Relaxed structures from a DFT study of interstitial Ru in In4AsP3 (P-43m)

They can include metastable forms and reference structures, such as a clean host or a free molecule. Learned potentials proposed many of the starting structures, and made any amorphous part.

A periodic cell (As6In24P18Ru, charge +2), relaxed in r2SCAN+rVV10:
49
Lattice="-5.9341 -5.9341 5.9341 -5.9341 5.9341 5.9341 -5.9341 0 -11.8683" pbc="T T T"
In -7.641 -1.273 -10.153
In -7.493 1.56 -7.382
In -10.455 -1.5 -7.344
As -5.981 -0.047 -5.98
P -8.928 -2.987 -5.936
P -9.066 2.987 -5.893
In -4.492 1.48 -4.455
In -10.377 -4.481 -4.418
In -7.396 -1.586 -4.421
In -10.201 1.324 -4.305
P -11.883 2.957 -3.198
P -11.91 -2.994 -2.987
P -3.017 0.015 -2.995
P -6.011 2.94 -3.012
P -8.824 -0.137 -2.877
In -13.395 1.556 -1.596
In -10.38 4.421 -1.603
In -7.43 -4.443 -1.491
In -10.408 -1.571 -1.484
In -4.335 -1.514 -1.476
In -7.42 1.481 -1.476
As -11.942 0.003 -0.072
P -8.929 -3.023 -0.004
As -5.915 -0.042 0.036
P -8.935 2.954 -0.039
In -10.426 1.497 1.443
In -7.441 -1.587 1.484
In -13.44 -1.475 1.496
In -4.526 1.569 1.545
In -7.507 4.455 1.498
P -9.037 -0.137 2.844
P -5.938 -2.993 3.005
P -14.829 0.021 2.976
P -11.812 2.935 3.017
P -3.148 0.112 3.119
P -6.06 2.982 3.089
In -7.632 1.318 4.241
In -7.489 -4.484 4.416
In -10.439 -1.574 4.427
P -8.934 -2.992 5.937
P -8.679 2.954 5.946
As -11.846 -0.001 5.962
As -6.024 0.138 5.981
As -5.993 5.813 5.962
Ru -6.092 2.99 6.061
In -7.473 -1.527 7.428
In -10.316 1.548 7.428
P -8.894 0.01 8.854
In -10.327 -1.42 10.263

A periodic cell (As6In24P18Ru, charge +1, atomic moments summing to 2.5 μB), relaxed in r2SCAN+rVV10:
49
Lattice="-5.9341 -5.9341 5.9341 -5.9341 5.9341 5.9341 -5.9341 0 -11.8683" pbc="T T T"
In -7.444 1.567 -7.462
In -10.395 -1.462 -7.295
As -5.983 0.012 -5.969
P -8.95 2.981 -5.959
P -8.933 -2.98 -5.92
In -7.481 -1.482 -4.454
In -10.405 1.528 -4.45
In -10.402 -4.433 -4.429
In -13.338 4.44 -4.446
P -5.986 -2.952 -3.012
P -11.892 -2.935 -3.008
P -8.96 0.004 -3.008
P -2.994 0.044 -3.033
P -11.892 2.985 -2.973
In -4.467 -1.469 -1.629
In -7.532 1.563 -1.602
In -7.491 -4.383 -1.541
In -10.412 -1.477 -1.528
In -13.411 1.54 -1.524
In -10.387 4.45 -1.515
As -5.986 0.039 -0.08
P -8.95 -2.941 -0.029
As -11.918 0.02 -0.026
P -8.936 2.976 -0.016
In -10.417 -4.401 1.461
In -13.419 -1.486 1.481
In -7.53 -1.435 1.454
In -10.41 1.519 1.476
In -4.515 1.572 1.476
In -7.474 4.461 1.456
Ru -4.428 -1.506 1.643
P -11.9 -2.939 2.929
P -5.927 -2.918 2.938
P -5.982 3.027 2.945
P -14.869 0.01 2.955
P -8.951 0.037 2.958
P -3.041 0.006 2.982
In -7.529 -4.366 4.392
In -10.412 -1.484 4.402
In -7.491 1.575 4.379
As -5.99 -5.873 5.885
P -8.96 -2.931 5.923
As -11.917 0.035 5.885
As -6.038 0.063 5.939
P -8.989 3.034 5.92
In -7.492 -1.495 7.434
In -10.376 1.436 7.429
P -8.921 0.008 8.91
In -10.404 -1.477 10.359

A periodic cell (As6In24P18Ru, atomic moments summing to 1.7 μB), relaxed in r2SCAN+rVV10:
49
Lattice="-5.9341 -5.9341 5.9341 -5.9341 5.9341 5.9341 -5.9341 0 -11.8683" pbc="T T T"
In -7.439 1.472 -7.425
P -8.865 -2.953 -6.01
As -5.886 -0.02 -5.931
P -8.914 2.948 -5.938
In -10.317 -4.416 -4.565
In -10.37 1.496 -4.451
In -7.443 -1.523 -4.433
In -4.459 1.488 -4.303
P -5.96 -2.984 -2.954
P -12.009 -2.915 -3.026
P -8.872 0.029 -2.993
P -11.892 2.921 -2.992
P -2.983 -0.051 -2.918
P -5.997 2.973 -2.937
Ru -10.402 -4.086 -1.919
In -13.387 1.462 -1.553
In -7.482 -4.424 -1.525
In -4.439 -1.561 -1.476
In -10.334 -1.411 -1.529
In -7.446 1.493 -1.471
In -10.369 4.294 -1.497
P -9.008 -3.035 0.035
As -11.889 0.003 0.001
As -5.948 -0.044 0.009
P -8.917 2.902 0.053
In -7.479 -1.551 1.488
In -13.41 -1.496 1.498
In -10.392 1.468 1.549
In -4.447 1.477 1.519
In -7.47 4.419 1.508
P -5.964 2.943 2.948
P -5.976 -3.003 2.967
P -14.908 -0.061 3.019
P -8.927 -0.047 2.978
P -2.974 -0.024 2.965
In -7.454 -4.464 4.446
In -10.411 -1.518 4.439
In -4.452 -1.537 4.38
In -7.458 1.484 4.41
In -4.44 4.376 4.402
P -8.955 -3.007 5.912
As -11.914 -0.004 5.935
As -5.928 -0.015 5.9
P -8.904 2.929 5.949
As -5.926 5.894 5.916
In -7.529 -1.464 7.345
In -10.403 1.492 7.439
In -7.446 4.419 7.442
P -8.951 -0.022 8.883

A periodic cell (As6In24P18Ru, charge -1, atomic moments summing to 0.8 μB), relaxed in r2SCAN+rVV10:
49
Lattice="-5.9341 -5.9341 5.9341 -5.9341 5.9341 5.9341 -5.9341 0 -11.8683" pbc="T T T"
In -7.453 1.469 -7.451
In -10.334 -1.587 -7.404
P -8.763 -2.991 -5.988
P -8.893 2.949 -5.969
As -11.845 -0.033 -5.932
As -5.93 -0.01 -5.934
In -10.364 1.536 -4.454
In -10.412 -4.378 -4.382
In -7.508 -1.39 -4.367
In -4.413 1.469 -4.414
P -11.93 -2.955 -2.965
P -2.958 -0.037 -2.962
P -5.905 2.938 -2.979
P -11.846 2.984 -3.008
P -8.93 0.089 -2.932
In -4.453 -1.593 -1.558
In -10.337 -1.536 -1.551
In -13.331 1.481 -1.582
In -7.414 1.538 -1.489
In -10.343 4.47 -1.549
In -7.529 -4.363 -1.406
As -17.785 0.007 0.008
As -11.83 -0.02 -0.035
As -5.925 -0.035 -0.025
P -8.87 3.003 -0.032
P -8.931 -2.92 0.08
In -13.339 -1.552 1.474
In -7.406 -1.503 1.546
In -10.284 1.491 1.466
In -4.429 1.478 1.5
In -7.418 4.433 1.495
Ru -13.728 1.87 1.872
P -14.739 -0.056 2.939
P -11.838 2.894 2.863
P -5.926 -3.004 2.964
P -8.864 -0.007 2.981
P -2.983 -0.036 2.967
P -5.927 2.954 2.96
In -7.445 -4.451 4.419
In -10.367 -1.503 4.401
In -7.417 1.497 4.443
P -8.919 -2.985 5.911
As -11.871 0.014 5.905
P -8.889 2.949 5.936
In -7.474 -1.518 7.413
In -10.356 1.487 7.43
In -7.444 4.428 7.431
P -8.906 -0.026 8.877
In -10.355 -1.51 10.356

A periodic cell (As12In48P36Ru, charge +2), relaxed in r2SCAN+rVV10:
97
Lattice="5.9341 11.8683 5.9341 5.9341 5.9341 -11.8683 -5.9341 11.8683 -5.9341" pbc="T T T"
In 1.339 19.458 -16.165
In 1.529 16.314 -13.457
In 4.388 25.198 -13.37
In 4.432 13.327 -13.343
P 2.977 8.905 -11.883
P 2.996 14.875 -11.914
As 0.052 17.839 -11.919
P 2.994 20.768 -11.896
In 4.375 10.407 -10.37
In 1.545 13.384 -10.431
In -1.492 16.342 -10.436
In 4.438 16.316 -10.362
In 1.529 19.337 -10.365
In 4.454 22.249 -10.382
P 0.11 14.946 -9.007
P 0.024 8.905 -8.926
P 2.942 11.909 -8.884
P 5.941 14.847 -8.911
P 2.996 17.844 -8.904
P 0.013 20.782 -8.905
P 5.938 20.788 -8.91
P 2.971 23.738 -8.925
P 5.916 26.702 -8.885
P 5.839 9.009 -8.805
P -2.963 11.88 -8.721
In -1.332 13.53 -7.586
In 1.473 10.371 -7.451
In 7.432 22.246 -7.453
In 4.377 7.444 -7.412
In 7.46 10.407 -7.395
In 4.437 13.402 -7.439
In 1.566 16.346 -7.43
In 7.441 16.309 -7.448
In 4.442 19.351 -7.427
In 1.518 22.245 -7.446
In 4.404 25.233 -7.437
As -0.032 17.768 -5.953
P 2.957 2.969 -5.923
As -0.023 5.977 -5.948
P 2.943 8.937 -5.914
P -2.958 9.113 -5.942
As -5.835 11.884 -5.944
Ru -2.96 11.867 -5.94
As -0.103 11.884 -5.935
As 5.938 11.907 -5.919
P -2.963 14.667 -5.939
P 2.962 14.839 -5.923
P 8.921 14.86 -5.949
As 5.923 17.802 -5.942
P 2.963 20.797 -5.911
As 5.91 23.736 -5.918
In 1.518 19.261 -4.475
In 7.449 19.297 -4.456
In 1.548 7.395 -4.433
In 4.443 10.379 -4.424
In 1.486 13.396 -4.415
In 7.457 13.411 -4.422
In -1.511 16.234 -4.437
In 4.425 16.314 -4.409
In 10.394 16.296 -4.427
In 4.412 22.246 -4.367
In -1.323 10.231 -4.287
P -2.956 11.886 -3.155
P -0.096 20.676 -3.073
P 2.997 5.9 -2.955
P -2.982 5.976 -2.986
P 2.972 11.886 -2.979
P 0.027 14.867 -2.954
P 5.936 14.851 -2.966
P -2.975 17.77 -3.003
P 8.913 17.804 -2.983
P 0.109 8.814 -2.866
P 2.98 17.845 -2.945
In 1.329 22.104 -1.655
In -1.502 13.385 -1.574
In 1.526 4.366 -1.514
In 4.442 7.452 -1.524
In 1.553 10.404 -1.47
In 4.442 13.392 -1.502
In 1.53 16.33 -1.493
In 7.428 16.31 -1.509
In 4.425 19.402 -1.508
As 0.039 5.897 0.009
P 2.976 8.894 -0.006
As -0.016 11.89 -0.022
As 5.967 11.888 0.013
P 2.972 14.845 -0.003
As 0.038 17.852 0.004
In 1.508 7.45 1.506
In 4.398 10.402 1.466
In 1.503 13.396 1.5
In 4.407 16.332 1.488
In 1.522 19.406 1.498
In 7.454 13.386 1.564
P 5.92 14.868 2.94
P 2.972 11.885 2.969
In 4.456 13.402 4.403

A periodic cell (As12In48P36Ru, atomic moments summing to 1.6 μB), relaxed in r2SCAN+rVV10:
97
Lattice="5.9341 11.8683 5.9341 5.9341 5.9341 -11.8683 -5.9341 11.8683 -5.9341" pbc="T T T"
In 1.386 19.386 -16.227
P 0.019 14.853 -14.839
In 1.526 16.335 -13.39
In 4.43 25.303 -13.34
In 4.353 19.399 -13.249
P 2.972 8.908 -11.879
As 0.008 11.878 -11.876
P 2.986 14.854 -11.895
As 0.011 17.818 -11.87
As 5.917 17.834 -11.874
As 5.92 23.748 -11.865
P 2.912 20.836 -11.773
In 4.4 10.393 -10.375
In 1.53 13.393 -10.392
In 7.415 13.431 -10.368
In -1.492 16.305 -10.36
In 4.414 16.321 -10.367
In 7.438 19.322 -10.362
In 1.478 19.315 -10.315
In 4.427 22.275 -10.314
P 2.966 5.941 -8.893
P 2.964 11.889 -8.911
P 0.039 14.849 -8.933
P 5.924 14.875 -8.904
P 2.954 17.806 -8.888
P 5.933 20.78 -8.896
P 2.96 23.773 -8.873
P 5.857 8.963 -8.849
P 8.85 11.974 -8.846
In 1.524 10.347 -7.463
In -1.457 13.347 -7.519
In 4.444 13.383 -7.462
In 4.399 7.443 -7.413
In 7.439 10.381 -7.434
In 1.495 16.299 -7.423
In 7.44 16.317 -7.439
In 4.426 19.314 -7.443
In 1.506 22.249 -7.427
In 7.446 22.24 -7.446
In 4.441 25.273 -7.433
As 0.028 11.851 -5.96
P -2.89 14.776 -5.995
P 2.997 14.843 -5.964
P 2.976 2.986 -5.93
As 0.002 5.936 -5.934
P 2.963 8.903 -5.916
As 5.931 11.888 -5.925
P 8.892 14.873 -5.911
As -0.017 17.815 -5.915
As 5.931 17.813 -5.933
P 2.964 20.768 -5.942
In -1.464 10.287 -4.472
In 1.585 13.346 -4.467
In 4.441 22.217 -4.45
In 1.526 7.418 -4.419
In 4.442 10.358 -4.427
In 7.435 13.393 -4.419
In 4.425 16.301 -4.433
In 10.371 16.317 -4.416
In 1.502 19.324 -4.421
In 7.452 19.31 -4.438
In -1.573 16.437 -4.35
Ru -1.884 13.771 -4.045
P 0.016 2.972 -2.961
P -2.958 5.937 -2.973
P 0.034 8.877 -2.967
P -2.893 11.813 -3.042
P 2.997 11.855 -2.962
P 0.067 14.78 -3.035
P 5.927 14.848 -2.963
P 2.95 17.791 -2.977
P 0.006 20.796 -2.956
P 5.943 20.759 -2.986
P 2.98 23.716 -2.999
P 2.983 5.923 -2.95
P 5.924 8.915 -2.936
In 1.522 4.421 -1.477
In -1.492 7.442 -1.516
In 4.412 7.457 -1.488
In 1.492 10.389 -1.517
In 4.425 13.387 -1.502
In 1.474 16.297 -1.509
In 7.44 16.3 -1.505
In 4.435 19.288 -1.536
In 1.527 22.252 -1.498
As 0.011 0.021 0.01
As 0.012 5.941 0.007
P 2.956 8.936 0.001
As 5.934 11.889 0.009
P 2.958 14.846 -0.004
P 2.973 20.738 -0.038
In 4.429 10.379 1.511
In 7.456 13.385 1.508
In 4.434 16.293 1.505
In 1.516 19.314 1.501
P 2.967 11.884 2.967
In 4.436 13.382 4.424

A periodic cell (As12In48P36Ru, charge -1, atomic moments summing to 0.8 μB), relaxed in r2SCAN+rVV10:
97
Lattice="5.9341 11.8683 5.9341 5.9341 5.9341 -11.8683 -5.9341 11.8683 -5.9341" pbc="T T T"
In 2.165 19.906 -15.624
Ru 3.805 21.42 -13.953
In 1.47 16.211 -13.385
As 0.009 11.874 -11.879
P 2.976 14.812 -11.863
As -0.014 17.778 -11.912
P 2.871 20.874 -11.876
In 4.373 10.354 -10.419
In 1.505 13.375 -10.357
In -1.509 16.296 -10.372
In 1.52 19.282 -10.434
In 4.399 22.239 -10.38
In 4.443 16.248 -10.343
P 0.019 20.768 -8.959
P 5.808 8.916 -8.91
P 2.967 11.872 -8.909
P 0.001 14.843 -8.909
P 5.966 14.799 -8.897
P 2.977 17.791 -8.931
P 5.921 20.78 -8.918
P 2.964 23.748 -8.894
P 5.9 26.679 -8.938
In 4.375 7.407 -7.466
In 1.51 10.364 -7.453
In -1.521 13.347 -7.496
In 1.507 16.314 -7.452
In 4.428 19.302 -7.463
In 1.491 22.23 -7.466
In 7.439 22.224 -7.459
In 7.173 10.419 -7.402
In 4.385 13.417 -7.448
In 7.459 16.294 -7.448
In 4.421 25.246 -7.445
As -0.029 11.846 -5.958
P -2.961 14.846 -6.045
As 5.934 17.797 -5.953
As 0.078 17.936 -5.987
P 8.891 20.738 -5.985
P 2.981 20.787 -5.965
As 0.001 5.937 -5.939
P 2.967 8.905 -5.941
As 5.882 12.004 -5.863
P 2.916 14.838 -5.923
P 8.948 14.889 -5.924
As -5.668 12.122 -5.681
In -1.445 16.34 -4.679
In -1.505 10.271 -4.488
In 4.414 16.297 -4.454
In 10.483 16.406 -4.518
In 1.519 7.434 -4.438
In 4.423 10.373 -4.437
In 1.439 13.356 -4.418
In 7.495 13.447 -4.403
In 7.448 19.306 -4.442
In 1.544 19.385 -4.385
In 4.431 22.235 -4.444
P -0.002 14.943 -3.053
P -2.956 5.929 -2.973
P 2.97 5.933 -2.976
P 0.014 8.877 -2.973
P -2.933 11.681 -2.955
P 2.945 11.858 -2.97
P 5.916 14.85 -2.968
P 2.987 17.817 -2.983
P 8.89 17.764 -3.005
P 5.945 20.773 -2.987
P 2.945 23.704 -2.987
P -2.904 17.727 -2.909
P 0.024 20.826 -2.931
In 1.47 4.415 -1.559
In 4.431 7.476 -1.556
In -1.494 7.427 -1.506
In 1.538 10.312 -1.506
In -1.422 13.081 -1.47
In 4.418 13.364 -1.52
In 1.504 16.313 -1.54
In 7.435 16.297 -1.516
In -1.504 19.338 -1.518
In 4.44 19.313 -1.529
In 1.431 22.344 -1.399
P 2.941 20.739 -0.053
As 0.011 5.918 0
P 2.984 8.867 0.017
As 5.928 11.863 -0.011
P 2.966 14.844 -0.026
P 8.896 14.836 -0.005
As -0.003 17.805 -0.012
As 0.12 11.8 0.104
In 1.56 7.36 1.543
In 4.432 10.359 1.513
In 7.441 13.372 1.501
In 4.427 16.283 1.494
In 1.511 19.299 1.498
In 1.574 13.411 1.56
P 3.02 11.878 3.008
P 5.903 14.804 2.951
In 4.55 13.281 4.538

A periodic cell (As12In48P36Ru, charge +1, atomic moments summing to 2.4 μB), relaxed in r2SCAN+rVV10:
97
Lattice="5.9341 11.8683 5.9341 5.9341 5.9341 -11.8683 -5.9341 11.8683 -5.9341" pbc="T T T"
In 1.309 19.381 -16.234
P 2.985 17.737 -14.799
In 4.434 25.284 -13.362
In 1.433 16.249 -13.346
In 4.401 19.346 -13.245
P 2.962 8.912 -11.869
As 0.003 11.875 -11.869
As 5.936 11.885 -11.852
P 2.985 14.843 -11.89
As -0.001 17.831 -11.864
As 5.92 23.738 -11.876
P 2.945 20.817 -11.817
In 4.384 10.402 -10.373
In 1.526 13.384 -10.387
In -1.505 16.309 -10.36
In 4.422 16.303 -10.362
In 1.509 19.311 -10.331
In 7.442 19.317 -10.349
In 4.431 22.261 -10.324
P 2.961 5.941 -8.897
P -2.951 11.875 -8.904
P 2.958 11.894 -8.898
P 8.89 11.911 -8.875
P 0.047 14.865 -8.938
P 5.94 14.851 -8.911
P 2.978 17.809 -8.895
P 8.898 17.805 -8.898
P 0.004 20.763 -8.883
P 5.936 20.778 -8.898
P 2.954 23.751 -8.884
P 5.916 26.686 -8.925
P 5.849 8.98 -8.843
In 1.526 10.348 -7.452
In -1.438 13.379 -7.52
In 4.453 13.379 -7.457
In 4.388 7.443 -7.42
In 7.448 10.382 -7.431
In 1.525 16.298 -7.438
In 7.435 16.307 -7.438
In 4.433 19.319 -7.436
In 10.343 19.314 -7.439
In 1.506 22.232 -7.429
In 7.439 22.238 -7.443
In 4.416 25.245 -7.43
P -2.907 14.825 -5.99
P 3.017 14.858 -5.957
P 2.973 2.983 -5.928
As -0.001 5.935 -5.931
P -2.958 8.91 -5.93
P 2.959 8.902 -5.908
As 0.047 11.892 -5.938
As 5.937 11.879 -5.927
P 8.889 14.847 -5.928
As 0.021 17.817 -5.935
As 5.941 17.819 -5.931
As 11.855 17.807 -5.931
P 2.972 20.774 -5.931
In 1.516 7.421 -4.416
In -1.448 10.333 -4.449
In 4.453 10.349 -4.427
In 1.633 13.366 -4.447
In 7.437 13.386 -4.419
In 4.445 16.313 -4.423
In 10.342 16.303 -4.424
In -1.52 16.401 -4.405
In 1.512 19.332 -4.413
In 7.443 19.321 -4.424
In 4.436 22.229 -4.431
Ru -1.953 13.52 -4.198
P -0.006 14.749 -3.051
P -2.964 5.934 -2.972
P 0.031 8.895 -2.961
P 3.012 11.85 -2.953
P 5.936 14.846 -2.961
P 2.949 17.79 -2.97
P 0.015 20.797 -2.95
P 5.928 20.766 -2.962
P 2.971 5.918 -2.942
In 1.453 4.435 -1.516
In -1.498 7.444 -1.526
In 4.42 7.446 -1.496
In 1.522 10.369 -1.513
In 4.447 13.379 -1.499
In 1.482 16.288 -1.51
In 7.44 16.3 -1.502
In 4.42 19.3 -1.506
In 1.532 22.256 -1.492
P 2.979 8.919 0.006
As 0.016 11.866 0.007
As 5.945 11.877 0.013
P 2.951 14.825 -0.016
In 1.513 7.473 1.503
In 4.437 10.377 1.517
In 7.456 13.384 1.507
In 4.415 16.294 1.492
In 1.518 19.304 1.497
P 5.919 14.821 2.959

A periodic cell (As12In48P36Ru, charge +2), relaxed in r2SCAN+rVV10:
97
Lattice="5.9341 11.8683 5.9341 5.9341 5.9341 -11.8683 -5.9341 11.8683 -5.9341" pbc="T T T"
In 1.45 19.297 -16.264
In 1.508 16.313 -13.433
P 3.043 14.9 -11.952
P 2.97 20.764 -11.876
As -0.007 11.856 -11.788
As 5.897 11.893 -11.819
As 0.025 17.751 -11.841
In 1.593 13.5 -10.507
In -1.518 16.249 -10.356
In 4.47 16.31 -10.355
In 1.521 19.304 -10.37
In 4.426 22.23 -10.374
In 7.417 25.207 -10.36
In 4.36 10.367 -10.346
In 7.447 13.388 -10.338
P 2.949 5.977 -8.916
P 5.905 8.927 -8.884
P -0.011 9.135 -8.89
P -2.758 11.849 -8.881
Ru -0.019 11.781 -8.872
P 2.79 11.863 -8.9
P 8.911 11.893 -8.874
P -0.003 14.715 -8.898
P 5.913 14.821 -8.876
P 2.949 17.759 -8.917
P 8.884 17.788 -8.904
P 0.003 20.738 -8.897
P 5.929 20.783 -8.892
P 2.975 23.739 -8.907
P 8.896 23.717 -8.895
P 5.924 26.69 -8.905
In 4.448 19.251 -7.488
In 1.465 22.26 -7.484
In 4.477 7.382 -7.446
In 7.448 10.37 -7.435
In 4.366 13.367 -7.444
In 1.513 16.249 -7.441
In 7.425 16.307 -7.416
In 7.453 22.213 -7.42
In 4.405 25.259 -7.424
In -1.62 13.539 -7.283
In 1.689 10.214 -7.25
As -0.006 11.856 -6.055
As 5.918 11.876 -5.954
As -0.017 17.76 -5.961
P 2.854 20.653 -6.049
P 8.93 20.759 -5.957
P 8.9 14.844 -5.933
P 2.987 14.854 -5.916
As 5.948 17.847 -5.89
P 3.086 8.786 -5.814
P -3.065 14.925 -5.835
In 4.268 22.086 -4.634
In -1.511 10.355 -4.465
In 1.53 13.373 -4.464
In 1.489 7.384 -4.386
In 4.48 10.389 -4.381
In 7.439 13.386 -4.438
In -1.491 16.325 -4.372
In 4.447 16.318 -4.409
In 10.349 16.308 -4.436
In 1.459 19.254 -4.412
In 7.434 19.42 -4.409
P 0.015 8.924 -2.984
P -2.942 11.888 -2.993
P 2.97 11.872 -2.968
P 0.024 14.816 -2.982
P 5.94 14.835 -2.967
P 3.001 17.839 -2.958
P 0.033 20.795 -2.966
P 2.971 5.891 -2.941
In -1.479 7.426 -1.553
In 1.434 4.455 -1.495
In 4.411 7.436 -1.498
In 1.52 10.367 -1.5
In -1.491 13.38 -1.506
In 4.447 13.38 -1.496
In 1.54 16.297 -1.52
In 7.428 16.324 -1.528
In -1.486 19.343 -1.497
In 4.429 19.409 -1.515
In 1.58 22.233 -1.513
P 2.967 8.9 0.009
As 0.018 11.88 0.002
As 5.962 11.873 0.035
P 2.977 14.832 -0.001
P 8.882 14.857 -0.017
As 0 17.782 -0.023
As 5.92 17.84 -0.034
P 2.943 20.755 0.033
As 0.023 23.72 -0.027
In 4.429 10.363 1.511
In 1.516 13.393 1.514
In 7.525 13.362 1.526
In 4.44 16.292 1.487
P 5.954 14.812 2.955
In 4.434 13.348 4.403

A periodic cell (As6In24P18Ru, charge +2), relaxed in r2SCAN+rVV10:
49
Lattice="-5.9341 -5.9341 5.9341 -5.9341 5.9341 5.9341 -5.9341 0 -11.8683" pbc="T T T"
In -10.411 -1.516 -7.369
In -7.515 1.47 -7.441
P -8.923 2.96 -5.965
P -8.736 -3.119 -5.932
As -11.89 0.007 -5.882
As -5.933 0.037 -5.937
In -10.594 -4.345 -4.361
In -7.517 -1.286 -4.353
In -4.431 1.483 -4.363
In -10.381 1.563 -4.443
P -2.995 -0.059 -2.957
P -11.844 3.051 -3.018
P -11.985 -2.919 -2.903
P -8.961 0.107 -2.908
In -13.251 1.446 -1.634
In -10.314 -1.558 -1.546
In -16.282 -1.481 -1.516
In -4.495 -1.513 -1.481
In -7.418 1.554 -1.487
In -10.37 4.488 -1.516
In -7.514 -4.328 -1.281
As -11.792 -0.034 -0.069
As -5.98 -0.011 0.019
As -0.012 -0.001 -0.003
P -8.86 3.048 -0.047
P -8.949 -2.901 0.134
In -13.265 -1.614 1.391
In -10.215 1.441 1.388
In -1.561 -1.492 1.478
In -4.445 1.487 1.53
In -7.417 4.439 1.522
In -7.401 -1.497 1.61
Ru -13.794 1.921 1.925
P -14.665 0.002 2.8
P -11.862 2.808 2.793
P -11.845 -2.974 2.982
P -5.926 -3.013 3.027
P -3.007 -0.057 2.992
P -8.871 0.016 2.999
P -5.923 2.983 2.976
In -7.5 -4.452 4.439
In -10.364 -1.487 4.42
In -7.417 1.528 4.433
P -8.947 -2.985 5.933
As -11.862 0.02 5.94
P -8.932 2.954 5.912
In -7.514 -1.51 7.417
In -10.358 1.523 7.455
P -8.908 0.01 8.881

A periodic cell (As6In24P18Ru, atomic moments summing to 1.6 μB), relaxed in r2SCAN+rVV10:
49
Lattice="-5.9341 -5.9341 5.9341 -5.9341 5.9341 5.9341 -5.9341 0 -11.8683" pbc="T T T"
P -8.871 0.038 -8.877
In -10.324 -1.498 -7.45
In -7.413 1.529 -7.411
P -8.888 -2.944 -5.922
As -11.786 -0.039 -5.867
As -5.92 0.046 -5.903
P -8.838 3.007 -5.892
In -10.328 -4.393 -4.379
In -13.357 -1.494 -4.388
In -7.462 -1.447 -4.428
In -10.355 1.588 -4.416
In -13.286 4.445 -4.32
P -5.953 -2.892 -2.977
P -8.893 0.07 -2.96
P -2.983 0.111 -2.989
P -11.855 -2.943 -2.933
P -14.791 0.048 -2.945
P -11.82 2.993 -2.881
In -7.431 -4.346 -1.5
In -16.194 -1.479 -1.451
In -10.353 -1.436 -1.513
In -4.47 -1.392 -1.54
In -7.447 1.574 -1.491
In -10.334 4.486 -1.455
In -13.343 1.526 -1.449
P -8.9 -2.889 -0.015
As -5.93 0.104 0.021
P -8.883 3.033 0.027
As -11.822 0.047 0.051
In -10.37 -4.319 1.499
In -13.336 -1.448 1.546
In -7.43 -1.437 1.483
In -7.44 4.535 1.493
In -10.333 1.593 1.55
In -4.406 1.569 1.564
P -11.864 -2.904 3.004
P -5.935 -2.887 2.954
P -14.813 0.037 3
P -8.903 0.026 2.974
P -5.974 3.062 2.965
In -7.479 -4.296 4.412
In -10.377 -1.434 4.461
In -7.404 1.361 4.508
Ru -7.059 3.982 4.892
As -5.937 -5.788 5.891
As -11.849 0.11 5.948
P -8.977 3.059 5.88
P -8.919 -2.884 5.969
In -10.321 1.574 7.487

A periodic cell (As6In24P18Ru, atomic moments summing to 1.6 μB), relaxed in r2SCAN+rVV10:
49
Lattice="-5.9341 -5.9341 5.9341 -5.9341 5.9341 5.9341 -5.9341 0 -11.8683" pbc="T T T"
In -7.398 1.536 -7.53
In -10.444 4.37 -7.346
As -5.905 0.037 -5.983
P -8.852 2.958 -5.956
P -8.863 -2.902 -5.887
Ru -12.282 -2.628 -5.498
In -10.328 1.494 -4.462
In -10.276 -4.473 -4.432
In -7.397 -1.425 -4.417
In -13.673 -1.071 -4.103
P -11.885 -2.934 -3.121
P -8.877 0.034 -2.963
P -2.958 -0.015 -3.029
P -11.835 2.968 -2.992
In -10.367 -1.536 -1.604
In -7.399 -4.416 -1.535
In -4.4 -1.501 -1.531
In -7.398 1.536 -1.533
In -10.338 4.429 -1.523
In -13.306 1.61 -1.426
P -8.878 -2.949 -0.06
As -11.824 -0.01 -0.038
As -5.877 0.042 -0.032
As -0.048 0.001 0.046
P -8.869 2.976 -0.024
In -7.456 -1.432 1.431
In -10.326 -4.403 1.458
In -13.321 -1.511 1.483
In -1.543 -1.521 1.544
In -10.347 1.529 1.472
In -4.325 1.542 1.457
In -7.4 4.427 1.479
P -11.809 -2.957 2.947
P -5.983 -2.911 2.901
P -8.9 0.022 2.93
P -11.844 2.99 2.936
P -5.893 2.956 2.925
P -14.777 -0.026 2.96
P -2.99 -0.012 2.989
In -7.426 -4.463 4.338
In -10.256 -1.544 4.43
In -4.445 -1.532 4.426
In -7.403 1.484 4.38
As -11.828 -0.019 5.886
P -8.863 2.966 5.891
P -8.72 -2.924 5.956
As -5.978 -0.025 5.976
In -10.432 1.605 7.354
P -9.159 0.267 9.155

A periodic cell (As6In24P18Ru, charge +1, atomic moments summing to 2.4 μB), relaxed in r2SCAN+rVV10:
49
Lattice="-5.9341 -5.9341 5.9341 -5.9341 5.9341 5.9341 -5.9341 0 -11.8683" pbc="T T T"
In -7.437 -1.507 -10.345
In -10.35 -1.494 -7.418
In -7.514 1.488 -7.438
As -5.956 -0.082 -5.952
P -8.857 -2.932 -5.941
As -11.873 -0.034 -5.9
P -8.904 2.971 -5.946
In -10.333 -4.439 -4.532
In -10.369 1.513 -4.458
In -13.36 -1.525 -4.349
In -7.455 -1.543 -4.328
In -4.503 1.556 -4.266
P -8.876 0.063 -2.979
P -11.863 2.951 -2.989
P -11.749 -3.052 -2.92
P -14.829 0 -2.936
P -2.989 0.015 -2.929
P -5.967 3.018 -2.861
In -4.428 -1.5 -1.463
In -10.347 -1.336 -1.483
In -13.367 1.53 -1.513
In -10.336 4.379 -1.547
In -7.45 1.516 -1.437
Ru -10.47 -4.149 -1.026
P -8.818 -2.877 0.003
As -11.894 0.043 0.035
As -5.947 -0.01 0.037
P -8.909 2.984 0.037
In -13.358 -1.541 1.496
In -10.348 1.514 1.534
In -4.453 1.519 1.523
In -7.383 -1.476 1.643
In -7.46 4.441 1.552
P -14.837 -0.009 2.925
P -5.906 -2.994 3.027
P -8.917 0.007 3.016
P -2.987 -0.009 2.954
P -11.839 2.961 3.001
P -5.955 2.96 2.993
In -13.364 1.473 4.399
In -4.439 4.425 4.42
In -7.459 -4.424 4.46
In -10.349 -1.477 4.516
In -7.444 1.504 4.475
As -5.951 5.912 5.922
P -8.888 -2.968 5.991
As -11.893 0.017 5.984
P -8.9 2.972 5.963
In -10.351 1.512 7.46
